Relaxed structures: Fm-3m HfB12(100) on Cmc21 WP2(010)

3 cells of HfB12(100) on 5 of WP2(010), with [011] along [001]; the film is strained by +1.5% and −4.5% in the plane and +1.1% along its normal. The learned potential PET-MAD placed the film on the substrate, for up to three pairs of terminations. DFT then relaxed up to 6 Å on each side of the interface, with the rest of the substrate held and the rest of the film rigid, and the same atoms of each slab alone.

The interface (108 B, 9 Hf, 60 P and 30 W atoms), relaxed in r2SCAN+rVV10:
207
Lattice="0 4.9722 0 -15.8578 0 0 0 0 40.32" pbc="T T F"
P -14.268 3.789 6.591
P -11.097 3.789 6.591
P -7.925 3.789 6.591
P -4.753 3.789 6.591
P -1.582 3.789 6.591
P -14.268 0.565 7.96
P -11.097 0.565 7.96
P -7.925 0.565 7.96
P -4.753 0.565 7.96
P -1.582 0.565 7.96
W -15.854 2.5 8
W -12.682 2.5 8
W -9.511 2.5 8
W -6.339 2.5 8
W -3.168 2.5 8
P -14.268 3.082 9.735
P -11.096 3.082 9.735
P -7.925 3.082 9.735
P -4.753 3.082 9.735
P -1.582 3.082 9.735
W -15.854 4.971 9.897
W -12.683 4.971 9.897
W -9.511 4.971 9.897
W -6.34 4.971 9.897
W -3.168 4.971 9.897
P -14.27 1.459 11.133
P -11.098 1.459 11.133
P -7.926 1.459 11.133
P -4.755 1.459 11.133
P -1.583 1.459 11.133
P -12.686 3.981 12.225
P -9.515 3.981 12.225
P -6.343 3.981 12.225
P -3.172 3.981 12.225
P 0 3.981 12.225
W -14.272 2.482 13.423
W -11.1 2.482 13.423
W -7.929 2.482 13.423
W -4.757 2.482 13.423
W -1.586 2.482 13.423
P -12.686 0.583 13.688
P -9.515 0.583 13.688
P -6.343 0.583 13.688
P -3.172 0.583 13.688
P 0 0.583 13.688
P -12.686 3.069 15.238
P -9.515 3.069 15.238
P -6.343 3.069 15.238
P -3.172 3.069 15.238
P 0 3.069 15.238
W -14.272 4.968 15.503
W -11.1 4.968 15.503
W -7.929 4.968 15.503
W -4.757 4.968 15.503
W -1.586 4.968 15.503
P -12.686 1.495 16.701
P -9.515 1.495 16.701
P -6.343 1.495 16.701
P -3.172 1.495 16.701
P 0 1.495 16.701
P -14.269 3.947 17.763
P -11.095 3.942 17.77
P -1.602 3.94 17.78
P -7.911 3.955 17.816
P -4.761 3.963 17.82
W -12.689 2.47 18.994
W -9.506 2.463 19.018
W -3.171 2.477 19.044
W 0.001 2.463 18.987
W -6.341 2.485 19.083
P -14.266 0.577 19.183
P -11.117 0.578 19.187
P -7.901 0.586 19.248
P -1.583 0.581 19.189
P -4.761 0.572 19.3
P -14.29 3.059 20.837
P -11.099 3.074 20.833
P -1.525 3.018 20.889
P -4.759 3.167 20.924
W -15.83 4.907 20.91
W -9.558 4.909 20.912
P -7.958 3.032 20.972
W -12.71 4.941 20.997
W -3.079 4.922 21.028
W -6.378 4.969 21.155
P -14.284 1.367 22.112
P -11.14 1.365 22.07
P -4.565 1.425 22.133
P -8.16 1.299 22.349
P -1.425 1.318 22.252
B -12.772 4.913 23.626
B -7.168 4.84 23.744
B -2.256 4.899 23.792
B -10.849 1.67 23.892
B -14.734 1.754 23.896
B -0.624 1.898 23.934
Hf -4.753 4.237 23.896
B -9.156 1.712 23.968
B -4.251 1.8 23.976
B -2.002 3.303 24.005
B -7.127 3.221 24.105
B -12.769 3.424 24.08
B -5.867 2.071 24.234
Hf -10.152 4.14 24.184
Hf -15.437 4.18 24.208
B -11.859 0.733 24.977
B -13.716 0.766 24.973
B -3.188 0.811 25
B -6.435 0.647 25.054
B -1.349 0.759 25.098
B -13.728 2.509 25.1
B -11.847 2.475 25.103
B -8.432 2.638 25.141
B -3.209 2.626 25.057
B -8.201 0.878 25.239
B -1.46 2.441 25.319
B -6.87 2.238 25.559
B -14.523 0.033 26.315
B -11.006 0.016 26.32
B -4.11 3.367 26.315
B -5.607 4.803 26.303
B -0.471 0.012 26.356
B -9.191 0.103 26.375
B -3.893 0.078 26.352
B -11.073 3.249 26.389
B -0.489 3.248 26.433
B -14.544 3.264 26.38
B -9.299 3.36 26.389
B -5.876 3.105 26.6
B -15.397 0.832 27.636
B -4.843 0.805 27.636
B -10.155 0.857 27.647
B -3.088 4.148 27.639
B -13.654 4.183 27.627
B -11.924 4.167 27.633
B -15.416 2.448 27.674
B -4.758 2.42 27.689
B -10.147 2.475 27.662
B -8.365 4.186 27.662
B -6.647 4.223 27.683
B -1.364 4.155 27.658
Hf -12.762 1.684 27.758
Hf -7.594 1.674 27.927
Hf -2.143 1.654 27.867
B -14.531 0.032 28.935
B -11.032 0.035 28.936
B -9.245 0.032 28.935
B -5.746 0.035 28.936
B -3.959 0.032 28.935
B -0.46 0.035 28.936
B -14.529 3.288 28.932
B -11.03 3.29 28.936
B -9.243 3.288 28.932
B -5.744 3.29 28.936
B -3.957 3.288 28.932
B -0.458 3.29 28.936
B -11.901 0.815 30.145
B -6.615 0.815 30.145
B -1.329 0.815 30.145
B -13.656 2.507 30.139
B -8.371 2.507 30.139
B -3.085 2.507 30.139
B -13.684 0.79 30.15
B -8.398 0.79 30.15
B -3.112 0.79 30.15
B -11.873 2.534 30.154
B -6.587 2.534 30.154
B -1.301 2.534 30.154
Hf -15.421 4.144 31.172
Hf -10.135 4.144 31.172
Hf -4.849 4.144 31.172
B -14.553 1.63 31.425
B -9.267 1.63 31.425
B -3.981 1.63 31.425
B -10.999 1.691 31.426
B -5.713 1.691 31.426
B -0.427 1.691 31.426
B -12.743 3.333 31.425
B -7.457 3.333 31.425
B -2.171 3.333 31.425
B -12.827 4.965 31.426
B -7.541 4.965 31.426
B -2.255 4.965 31.426
B -11.737 0.657 32.636
B -6.451 0.657 32.636
B -1.165 0.657 32.636
B -13.819 2.665 32.644
B -8.533 2.665 32.644
B -3.247 2.665 32.644
B -13.41 1.022 32.842
B -8.124 1.022 32.842
B -2.838 1.022 32.842
B -12.144 2.302 32.84
B -6.858 2.302 32.84
B -1.572 2.302 32.84
B -14.869 3.54 33.628
B -9.583 3.54 33.628
B -4.297 3.54 33.628
B -10.694 4.751 33.619
B -5.408 4.751 33.619
B -0.122 4.751 33.619
B -14.395 0.119 33.705
B -9.109 0.119 33.705
B -3.823 0.119 33.705
B -11.159 3.2 33.708
B -5.873 3.2 33.708
B -0.587 3.2 33.708

The strained slab of Fm-3m HfB12(100) alone (108 B and 9 Hf atoms), relaxed in r2SCAN+rVV10:
117
Lattice="0 4.9722 0 -15.8578 0 0 0 0 23.04" pbc="T T F"
B -14.779 1.69 6.599
B -9.495 1.694 6.6
B -4.209 1.695 6.599
B -13.577 3.098 6.588
B -8.291 3.095 6.587
B -3.006 3.094 6.586
B -13.471 4.776 6.712
B -8.182 4.772 6.715
B -2.894 4.769 6.716
B -11.202 1.609 6.86
B -5.916 1.609 6.859
B -0.628 1.608 6.859
Hf -15.8 4.054 7.054
Hf -10.515 4.054 7.054
Hf -5.229 4.054 7.054
B -12.293 0.633 7.724
B -7.007 0.633 7.725
B -1.72 0.632 7.724
B -12.335 2.477 7.758
B -7.05 2.476 7.759
B -1.763 2.475 7.757
B -14.127 0.709 7.957
B -8.842 0.708 7.955
B -3.557 0.707 7.953
B -14.093 2.397 8.065
B -8.806 2.396 8.066
B -3.52 2.395 8.066
B -11.553 3.194 9.107
B -6.266 3.193 9.107
B -0.981 3.193 9.107
B -11.542 4.925 9.104
B -6.256 4.924 9.104
B -0.97 4.924 9.104
B -15.026 3.188 9.22
B -9.739 3.188 9.22
B -4.453 3.188 9.22
B -15.027 4.923 9.18
B -9.741 4.923 9.179
B -4.455 4.922 9.178
B -10.702 0.764 10.42
B -5.416 0.763 10.419
B -0.131 0.764 10.42
B -10.721 2.381 10.429
B -5.435 2.381 10.429
B -0.149 2.381 10.429
B -12.425 4.072 10.402
B -7.139 4.072 10.402
B -1.853 4.073 10.402
B -14.148 4.086 10.451
B -8.862 4.087 10.45
B -3.576 4.087 10.45
Hf -13.321 1.597 10.597
Hf -8.035 1.597 10.597
Hf -2.748 1.597 10.598
B -15.065 3.207 11.707
B -11.565 3.21 11.711
B -9.779 3.207 11.707
B -6.279 3.21 11.711
B -4.493 3.207 11.707
B -0.994 3.21 11.711
B -15.067 4.924 11.71
B -11.567 4.927 11.711
B -9.781 4.924 11.71
B -6.282 4.927 11.711
B -4.495 4.924 11.71
B -0.995 4.927 11.711
B -14.22 0.709 12.925
B -12.436 0.735 12.92
B -8.934 0.709 12.925
B -7.15 0.735 12.92
B -3.648 0.709 12.925
B -1.864 0.735 12.92
B -14.192 2.426 12.913
B -8.906 2.426 12.913
B -3.62 2.426 12.913
B -12.409 2.454 12.929
B -7.123 2.454 12.929
B -1.837 2.454 12.929
Hf -10.67 4.064 13.947
Hf -5.384 4.064 13.947
Hf -0.098 4.064 13.947
B -15.088 1.549 14.2
B -9.803 1.549 14.2
B -4.516 1.549 14.2
B -11.535 1.611 14.201
B -6.249 1.611 14.201
B -0.963 1.611 14.201
B -13.278 3.252 14.2
B -7.992 3.252 14.2
B -2.706 3.252 14.2
B -13.362 4.885 14.201
B -8.076 4.885 14.201
B -2.791 4.885 14.201
B -12.272 0.577 15.411
B -6.986 0.577 15.411
B -1.7 0.577 15.411
B -14.354 2.585 15.419
B -9.068 2.585 15.419
B -3.782 2.585 15.419
B -13.946 0.941 15.617
B -8.66 0.941 15.617
B -3.374 0.941 15.617
B -12.679 2.222 15.615
B -7.393 2.222 15.615
B -2.107 2.222 15.615
B -15.405 3.46 16.403
B -10.119 3.46 16.403
B -4.833 3.46 16.403
B -11.229 4.671 16.394
B -5.943 4.671 16.394
B -0.657 4.671 16.394
B -14.931 0.039 16.48
B -9.645 0.039 16.48
B -4.359 0.039 16.48
B -11.694 3.119 16.483
B -6.408 3.119 16.483
B -1.123 3.119 16.483

The interface (108 B, 9 Hf, 60 P and 30 W atoms), relaxed in r2SCAN+rVV10:
207
Lattice="0 4.9722 0 -15.8578 0 0 0 0 40.32" pbc="T T F"
P -14.268 3.789 6.547
P -11.097 3.789 6.547
P -7.925 3.789 6.547
P -4.753 3.789 6.547
P -1.582 3.789 6.547
P -14.268 0.565 7.915
P -11.097 0.565 7.915
P -7.925 0.565 7.915
P -4.753 0.565 7.915
P -1.582 0.565 7.915
W -15.854 2.5 7.955
W -12.682 2.5 7.955
W -9.511 2.5 7.955
W -6.339 2.5 7.955
W -3.168 2.5 7.955
P -14.268 3.082 9.69
P -11.096 3.082 9.69
P -7.925 3.082 9.69
P -4.753 3.082 9.69
P -1.582 3.082 9.69
W -15.854 4.971 9.853
W -12.683 4.971 9.853
W -9.511 4.971 9.853
W -6.34 4.971 9.853
W -3.168 4.971 9.853
P -14.27 1.459 11.088
P -11.098 1.459 11.088
P -7.926 1.459 11.088
P -4.755 1.459 11.088
P -1.583 1.459 11.088
P -12.686 3.981 12.18
P -9.515 3.981 12.18
P -6.343 3.981 12.18
P -3.172 3.981 12.18
P 0 3.981 12.18
W -14.272 2.482 13.378
W -11.1 2.482 13.378
W -7.929 2.482 13.378
W -4.757 2.482 13.378
W -1.586 2.482 13.378
P -12.686 0.583 13.643
P -9.515 0.583 13.643
P -6.343 0.583 13.643
P -3.172 0.583 13.643
P 0 0.583 13.643
P -12.686 3.069 15.193
P -9.515 3.069 15.193
P -6.343 3.069 15.193
P -3.172 3.069 15.193
P 0 3.069 15.193
W -14.272 4.968 15.458
W -11.1 4.968 15.458
W -7.929 4.968 15.458
W -4.757 4.968 15.458
W -1.586 4.968 15.458
P -12.686 1.495 16.656
P -9.515 1.495 16.656
P -6.343 1.495 16.656
P -3.172 1.495 16.656
P 0 1.495 16.656
P -14.271 3.96 17.736
P -11.099 3.956 17.727
P -7.926 3.959 17.747
P -1.589 3.975 17.75
P -4.765 3.959 17.761
W -9.519 2.476 18.945
W -12.68 2.471 18.95
W -6.338 2.466 18.997
W -3.171 2.486 18.972
W -0.002 2.496 18.962
P -4.794 0.543 19.244
P -14.267 0.573 19.19
P -11.104 0.566 19.18
P -7.953 0.581 19.202
P -1.561 0.612 19.181
P -14.249 3.083 20.765
P -11.105 3.053 20.784
P -7.934 3.114 20.789
P -1.66 3.144 20.812
P -4.693 2.945 20.876
W -3.21 0.064 20.996
W -6.381 4.921 21.028
W -15.852 4.966 20.969
W -12.637 4.962 20.969
W -9.567 4.953 20.963
P -14.253 1.409 22.085
P -8.042 1.507 22.149
P -11.125 1.419 22.181
P -1.431 1.519 22.232
P -4.784 0.336 22.844
B -6.245 4.161 23.511
B -11.505 4.087 23.563
B -9.156 2.204 23.659
B -9.841 3.737 23.72
B -4.239 1.934 23.786
B -14.682 2.106 23.775
B -11.085 2.43 23.814
B -15.195 3.687 23.787
B -0.89 4.112 23.771
B -0.599 2.409 23.87
B -5.87 2.628 24.049
B -4.528 3.611 24.072
B -12.422 4.9 24.732
B -7.147 4.92 24.751
B -1.873 4.904 24.829
B -3.184 1.236 24.901
B -13.787 1.269 24.895
B -8.516 1.252 24.873
B -8.851 4.546 24.915
B -14.15 4.555 24.937
B -12.042 1.582 25.035
B -6.8 1.606 25.051
B -1.492 1.581 25.111
B -3.527 4.503 25.137
B -14.87 0.525 26.246
B -11.32 0.508 26.225
B -9.592 0.531 26.228
B -6.043 0.543 26.236
B -13.095 2.262 26.25
B -13.084 3.887 26.191
B -7.818 3.895 26.197
B -0.742 0.507 26.258
B -4.316 0.594 26.268
B -2.562 2.25 26.285
B -7.883 2.268 26.255
B -2.43 3.864 26.282
Hf -15.736 3.049 26.495
Hf -10.462 3.047 26.498
Hf -5.146 3.054 26.536
B -14.006 1.445 27.481
B -12.209 1.405 27.518
B -8.731 1.435 27.499
B -6.939 1.414 27.515
B -3.425 1.434 27.527
B -1.634 1.405 27.523
B -13.96 4.697 27.547
B -12.191 4.65 27.486
B -8.686 4.698 27.538
B -6.906 4.653 27.478
B -3.4 4.688 27.524
B -1.61 4.665 27.532
B -14.844 2.189 28.73
B -11.345 2.186 28.728
B -9.558 2.189 28.73
B -6.059 2.186 28.728
B -4.272 2.189 28.73
B -0.773 2.186 28.728
B -14.842 3.905 28.73
B -11.343 3.902 28.726
B -9.556 3.905 28.73
B -6.057 3.902 28.726
B -4.27 3.905 28.73
B -0.771 3.902 28.726
Hf -13.108 0.563 29.917
Hf -7.822 0.563 29.917
Hf -2.537 0.563 29.917
B -15.787 1.364 29.993
B -10.501 1.364 29.993
B -5.215 1.364 29.993
B -12.196 3.049 30.026
B -6.91 3.049 30.026
B -1.625 3.049 30.026
B -13.91 3.058 29.972
B -8.624 3.058 29.972
B -3.338 3.058 29.972
B -15.779 4.713 30
B -10.493 4.713 30
B -5.207 4.713 30
B -14.794 2.171 31.184
B -9.508 2.171 31.184
B -4.222 2.171 31.184
B -14.797 3.909 31.214
B -9.511 3.909 31.214
B -4.225 3.909 31.214
B -11.319 2.167 31.331
B -6.033 2.167 31.331
B -0.747 2.167 31.331
B -11.315 3.906 31.335
B -6.029 3.906 31.335
B -0.743 3.906 31.335
B -13.895 1.39 32.368
B -8.609 1.39 32.368
B -3.323 1.39 32.368
B -13.922 4.66 32.458
B -8.636 4.66 32.458
B -3.35 4.66 32.458
B -12.119 1.47 32.686
B -6.833 1.47 32.686
B -1.547 1.47 32.686
B -12.083 4.579 32.708
B -6.797 4.579 32.708
B -1.511 4.579 32.708
Hf -15.541 3.039 33.322
Hf -10.255 3.039 33.322
Hf -4.969 3.039 33.322
B -10.954 0.587 33.551
B -5.668 0.587 33.551
B -0.382 0.587 33.551
B -13.268 3.772 33.733
B -7.982 3.772 33.733
B -2.696 3.772 33.733
B -14.549 0.66 33.835
B -9.263 0.66 33.835
B -3.977 0.66 33.835
B -13.368 2.075 33.861
B -8.083 2.075 33.861
B -2.797 2.075 33.861

The strained slab of Fm-3m HfB12(100) alone (108 B and 9 Hf atoms), relaxed in r2SCAN+rVV10:
117
Lattice="0 4.9722 0 -15.8578 0 0 0 0 23.04" pbc="T T F"
B -14.722 2.131 6.59
B -9.436 2.131 6.59
B -4.15 2.131 6.59
B -11 2.465 6.577
B -5.714 2.465 6.577
B -0.428 2.465 6.577
B -15.166 3.69 6.584
B -9.88 3.69 6.584
B -4.594 3.69 6.584
B -11.444 4.024 6.599
B -6.159 4.024 6.599
B -0.873 4.024 6.599
B -13.72 1.241 7.448
B -8.434 1.241 7.448
B -3.148 1.241 7.448
B -12.445 4.916 7.454
B -7.159 4.916 7.454
B -1.873 4.916 7.454
B -12.045 1.592 7.596
B -6.759 1.592 7.596
B -1.473 1.592 7.596
B -14.124 4.566 7.604
B -8.838 4.566 7.604
B -3.552 4.566 7.604
B -14.858 0.611 8.846
B -11.303 0.598 8.847
B -9.572 0.611 8.847
B -6.017 0.598 8.847
B -4.286 0.611 8.847
B -0.732 0.598 8.847
B -13.094 2.264 8.851
B -7.808 2.264 8.851
B -2.522 2.264 8.851
B -13.081 3.888 8.851
B -7.795 3.888 8.851
B -2.509 3.888 8.851
Hf -15.73 3.087 9.164
Hf -10.444 3.087 9.164
Hf -5.158 3.087 9.164
B -13.991 1.474 10.115
B -8.705 1.474 10.115
B -3.419 1.474 10.115
B -12.171 4.685 10.101
B -6.886 4.685 10.101
B -1.6 4.685 10.101
B -12.21 1.434 10.155
B -6.924 1.434 10.155
B -1.638 1.434 10.155
B -13.958 4.731 10.154
B -8.672 4.731 10.154
B -3.386 4.731 10.154
B -14.832 2.226 11.342
B -11.333 2.223 11.34
B -9.546 2.226 11.342
B -6.047 2.223 11.34
B -4.26 2.226 11.342
B -0.761 2.223 11.34
B -14.83 3.942 11.342
B -11.331 3.939 11.338
B -9.544 3.942 11.342
B -6.045 3.939 11.338
B -4.258 3.942 11.342
B -0.759 3.939 11.338
Hf -13.097 0.6 12.529
Hf -7.811 0.6 12.529
Hf -2.525 0.6 12.529
B -15.775 1.402 12.605
B -10.489 1.402 12.605
B -5.203 1.402 12.605
B -13.898 3.096 12.584
B -12.185 3.087 12.638
B -8.612 3.096 12.584
B -6.899 3.087 12.638
B -3.326 3.096 12.584
B -1.613 3.087 12.638
B -15.767 4.75 12.613
B -10.481 4.75 12.613
B -5.195 4.75 12.613
B -14.783 2.208 13.796
B -9.497 2.208 13.796
B -4.211 2.208 13.796
B -14.785 3.946 13.826
B -9.499 3.946 13.826
B -4.213 3.946 13.826
B -11.307 2.204 13.943
B -6.021 2.204 13.943
B -0.736 2.204 13.943
B -11.303 3.944 13.947
B -6.017 3.944 13.947
B -0.731 3.944 13.947
B -13.883 1.427 14.98
B -8.598 1.427 14.98
B -3.312 1.427 14.98
B -13.91 4.697 15.07
B -8.624 4.697 15.07
B -3.338 4.697 15.07
B -12.107 1.508 15.298
B -6.821 1.508 15.298
B -1.535 1.508 15.298
B -12.071 4.617 15.32
B -6.785 4.617 15.32
B -1.499 4.617 15.32
Hf -15.529 3.077 15.935
Hf -10.243 3.077 15.935
Hf -4.958 3.077 15.935
B -10.942 0.624 16.163
B -5.656 0.624 16.163
B -0.37 0.624 16.163
B -13.256 3.81 16.346
B -7.97 3.81 16.346
B -2.685 3.81 16.346
B -14.537 0.698 16.447
B -9.251 0.698 16.447
B -3.965 0.698 16.447
B -13.357 2.112 16.474
B -8.071 2.112 16.474
B -2.785 2.112 16.474
